Relaxed point defects in HfSe2 (P-3m1)

Each is one defect in a periodic cell, named by the atoms that it adds and removes. Nearby atoms may have rearranged, and its site needn't be the most stable one. Unless it was free, the lattice is the bulk crystal's, which may come from another functional.

One interstitial As atom (AsHf18Se36, charge -1), loosely relaxed in r2SCAN+rVV10:
55
Lattice="11.2552 0 0 5.6276 9.7473 0 0 0 12.4141" pbc="T T T"
Hf 3.62 0.131 0.189
Se 7.539 2.215 1.361
Se 5.678 5.394 1.357
Se 9.365 5.39 1.399
Se 13.146 5.41 1.508
Se 7.372 8.399 1.527
Se 14.969 8.624 1.467
Se 11.258 8.655 1.538
Se 10.825 2.089 1.566
Se 4.342 2.311 1.575
As 2.059 1.649 1.99
Se 5.603 1.045 4.701
Se 9.381 1.048 4.698
Se 3.719 4.301 4.691
Se 7.491 4.31 4.658
Se 11.268 4.292 4.683
Se 5.612 7.581 4.681
Se 9.368 7.587 4.679
Se 13.122 7.562 4.65
Se 1.857 1.043 4.875
Hf 5.613 3.229 6.225
Hf 9.365 3.233 6.222
Hf 3.739 6.478 6.207
Hf 7.495 6.48 6.213
Hf 11.252 6.481 6.198
Hf 13.118 9.72 6.225
Hf 13.114 3.227 6.318
Hf 9.375 9.713 6.319
Hf 16.85 9.706 6.312
Se 7.489 2.136 7.767
Se 3.776 2.159 7.824
Se 11.204 2.159 7.821
Se 5.609 5.398 7.758
Se 9.378 5.404 7.755
Se 13.115 5.426 7.783
Se 7.489 8.592 7.826
Se 11.27 8.618 7.797
Se 14.966 8.621 7.804
Se 7.561 4.348 10.594
Se 3.713 4.337 10.739
Se 5.558 1.007 10.8
Se 9.393 1.028 10.759
Se 1.9 1.086 10.809
Se 11.335 4.347 10.801
Se 5.604 7.615 10.762
Se 13.134 7.583 10.796
Se 9.427 7.694 10.854
Hf 5.713 3.309 12.083
Hf 9.375 3.266 12.172
Hf 7.541 6.528 12.199
Hf 7.447 0 12.335
Hf 3.777 6.501 12.335
Hf 11.269 0.044 12.396
Hf 1.936 3.258 12.408
Hf 11.251 6.507 12.362

One interstitial As atom (AsHf18Se36, charge +1), loosely relaxed in r2SCAN+rVV10:
55
Lattice="11.2552 0 0 5.6276 9.7473 0 0 0 12.4141" pbc="T T T"
Hf 5.601 3.271 0.004
Se 3.72 2.19 1.49
Se 7.5 2.183 1.498
Se 11.254 2.358 1.518
Se 9.334 5.412 1.473
Se 13.108 5.43 1.469
Se 5.602 5.477 1.505
Se 7.684 8.628 1.531
Se 14.771 8.597 1.539
Se 11.231 8.691 1.465
As 11.23 0.018 2.534
Se 1.904 1.134 4.707
Se 5.653 1.126 4.664
Se 9.394 1.136 4.719
Se 3.769 4.387 4.664
Se 7.534 4.387 4.659
Se 11.279 4.377 4.664
Se 5.647 7.633 4.705
Se 9.404 7.634 4.666
Se 13.155 7.636 4.666
Hf 3.786 0.049 6.235
Hf 7.506 0.046 6.241
Hf 5.651 3.297 6.209
Hf 9.396 3.319 6.228
Hf 13.156 3.311 6.231
Hf 7.545 6.534 6.226
Hf 15.008 6.531 6.235
Hf 11.282 6.551 6.194
Hf 11.274 0.049 6.347
Se 3.782 2.217 7.767
Se 7.518 2.218 7.77
Se 11.276 2.24 7.796
Se 5.647 5.468 7.762
Se 9.407 5.471 7.775
Se 13.146 5.465 7.777
Se 7.543 8.698 7.796
Se 11.271 8.702 7.779
Se 15.013 8.701 7.8
Se 1.843 1.099 10.771
Se 9.37 1.099 10.786
Se 5.616 1.163 10.783
Se 11.233 4.346 10.797
Se 3.771 4.354 10.789
Se 7.464 4.358 10.781
Se 5.608 7.62 10.812
Se 9.349 7.614 10.792
Se 13.101 7.609 10.788
Hf 7.451 0.041 12.303
Hf 11.239 0.039 12.331
Hf 3.764 0.051 12.283
Hf 1.9 3.289 12.284
Hf 9.301 3.284 12.29
Hf 7.474 6.491 12.315
Hf 14.977 6.501 12.323
Hf 11.232 6.528 12.364

One interstitial As atom (AsHf18Se36, charge +3), relaxed in r2SCAN+rVV10:
55
Lattice="11.2552 0 0 5.6276 9.7473 0 0 0 12.4141" pbc="T T T"
Hf 5.596 3.296 0.023
Se 3.699 2.21 1.519
Se 7.479 2.209 1.539
Se 11.216 2.179 1.461
Se 9.324 5.449 1.51
Se 5.583 5.495 1.521
Se 13.108 5.458 1.513
Se 7.456 8.72 1.462
Se 11.217 8.737 1.508
Se 15.001 8.735 1.463
As 11.276 0.04 3.071
Se 5.664 1.085 4.629
Se 11.298 4.327 4.611
Se 3.771 4.365 4.628
Se 7.559 4.369 4.637
Se 9.407 7.617 4.612
Se 13.177 7.617 4.62
Se 1.88 1.09 4.669
Se 9.428 1.105 4.681
Se 5.667 7.645 4.683
Hf 11.291 6.521 6.12
Hf 3.832 0.001 6.212
Hf 7.496 0.003 6.228
Hf 5.662 3.27 6.159
Hf 9.428 3.33 6.217
Hf 13.159 3.323 6.218
Hf 7.601 6.5 6.214
Hf 14.988 6.487 6.213
Hf 0.022 0.011 6.464
Se 3.777 2.177 7.714
Se 7.548 2.189 7.714
Se 5.664 5.452 7.708
Se 11.3 2.242 7.802
Se 9.436 5.453 7.764
Se 13.14 5.454 7.754
Se 7.583 8.671 7.802
Se 11.287 8.651 7.751
Se 14.993 8.658 7.807
Se 1.89 1.166 10.746
Se 9.296 1.157 10.748
Se 5.591 1.169 10.796
Se 3.743 4.366 10.803
Se 7.444 4.368 10.793
Se 11.212 4.369 10.846
Se 5.584 7.581 10.757
Se 9.333 7.64 10.84
Se 13.095 7.651 10.84
Hf 11.22 0.072 12.088
Hf 3.757 0.081 12.322
Hf 7.42 0.081 12.345
Hf 9.281 3.327 12.35
Hf 13.148 3.34 12.337
Hf 7.458 6.492 12.334
Hf 14.971 6.508 12.337
Hf 11.218 6.55 12.396

One interstitial As atom (AsHf18Se36, atomic moments summing to 0.7 μB), loosely relaxed in r2SCAN+rVV10:
55
Lattice="11.2552 0 0 5.6276 9.7473 0 0 0 12.4141" pbc="T T T"
Hf 3.692 0.115 0.01
Se 7.539 2.228 1.377
Se 5.676 5.421 1.39
Se 9.354 5.415 1.414
Se 10.851 2.134 1.549
Se 13.144 5.372 1.51
Se 7.414 8.512 1.533
Se 11.248 8.678 1.508
Se 14.99 8.663 1.468
Se 4.28 2.266 1.59
As 2.009 1.468 1.97
Se 5.606 1.037 4.707
Se 9.386 1.039 4.705
Se 3.72 4.291 4.689
Se 7.493 4.301 4.661
Se 11.273 4.283 4.685
Se 5.617 7.577 4.69
Se 9.371 7.582 4.693
Se 13.124 7.557 4.655
Se 1.861 1.039 4.907
Hf 5.616 3.225 6.226
Hf 9.37 3.228 6.224
Hf 3.742 6.467 6.209
Hf 7.498 6.466 6.218
Hf 11.257 6.47 6.201
Hf 13.121 9.716 6.228
Hf 13.119 3.237 6.33
Hf 9.389 9.706 6.34
Hf 16.841 9.697 6.333
Se 7.492 2.134 7.767
Se 3.776 2.158 7.833
Se 11.209 2.156 7.829
Se 5.609 5.39 7.766
Se 9.381 5.395 7.762
Se 13.121 5.427 7.799
Se 7.493 8.586 7.832
Se 11.281 8.603 7.808
Se 14.962 8.606 7.814
Se 7.535 4.385 10.618
Se 1.883 1.092 10.75
Se 9.375 1.063 10.738
Se 5.601 1.053 10.768
Se 3.708 4.341 10.775
Se 11.334 4.349 10.796
Se 5.602 7.614 10.767
Se 13.132 7.586 10.807
Se 9.423 7.67 10.825
Hf 5.703 3.322 12.135
Hf 9.365 3.309 12.171
Hf 7.531 6.532 12.225
Hf 7.473 0.019 12.342
Hf 11.233 0.042 12.311
Hf 1.905 3.218 12.378
Hf 11.266 6.526 12.374
Hf 15.01 6.507 12.358

One interstitial As atom (AsHf18Se36, charge +2, atomic moments summing to 0.7 μB), loosely relaxed in r2SCAN+rVV10:
55
Lattice="11.2552 0 0 5.6276 9.7473 0 0 0 12.4141" pbc="T T T"
Hf 5.616 3.288 0.014
Se 3.734 2.206 1.513
Se 7.5 2.205 1.525
Se 11.253 2.287 1.511
Se 9.349 5.433 1.496
Se 5.614 5.481 1.523
Se 13.131 5.452 1.488
Se 7.601 8.666 1.513
Se 11.254 8.717 1.487
Se 14.891 8.663 1.533
As 11.228 0.017 2.824
Se 5.641 1.104 4.636
Se 3.753 4.373 4.635
Se 7.524 4.373 4.64
Se 11.267 4.351 4.63
Se 9.386 7.622 4.627
Se 13.147 7.623 4.634
Se 1.87 1.103 4.668
Se 9.393 1.112 4.688
Se 5.635 7.64 4.675
Hf 11.266 6.537 6.149
Hf 3.788 0.024 6.209
Hf 7.482 0.022 6.221
Hf 5.636 3.279 6.179
Hf 9.389 3.316 6.209
Hf 13.14 3.309 6.206
Hf 7.554 6.514 6.205
Hf 14.978 6.505 6.213
Hf 11.256 0.028 6.398
Se 3.757 2.19 7.732
Se 7.512 2.199 7.735
Se 5.637 5.461 7.726
Se 11.269 2.238 7.788
Se 9.399 5.456 7.755
Se 13.124 5.452 7.751
Se 7.543 8.682 7.787
Se 11.26 8.678 7.753
Se 14.985 8.676 7.793
Se 1.862 1.122 10.786
Se 9.378 1.122 10.789
Se 5.626 1.173 10.79
Se 3.776 4.365 10.794
Se 7.473 4.365 10.782
Se 11.244 4.355 10.829
Se 5.624 7.631 10.807
Se 9.356 7.634 10.819
Se 13.129 7.64 10.829
Hf 3.782 0.072 12.312
Hf 7.451 0.08 12.323
Hf 11.252 0.06 12.284
Hf 1.922 3.318 12.32
Hf 9.304 3.308 12.323
Hf 3.753 6.499 12.331
Hf 7.485 6.487 12.331
Hf 11.242 6.546 12.378
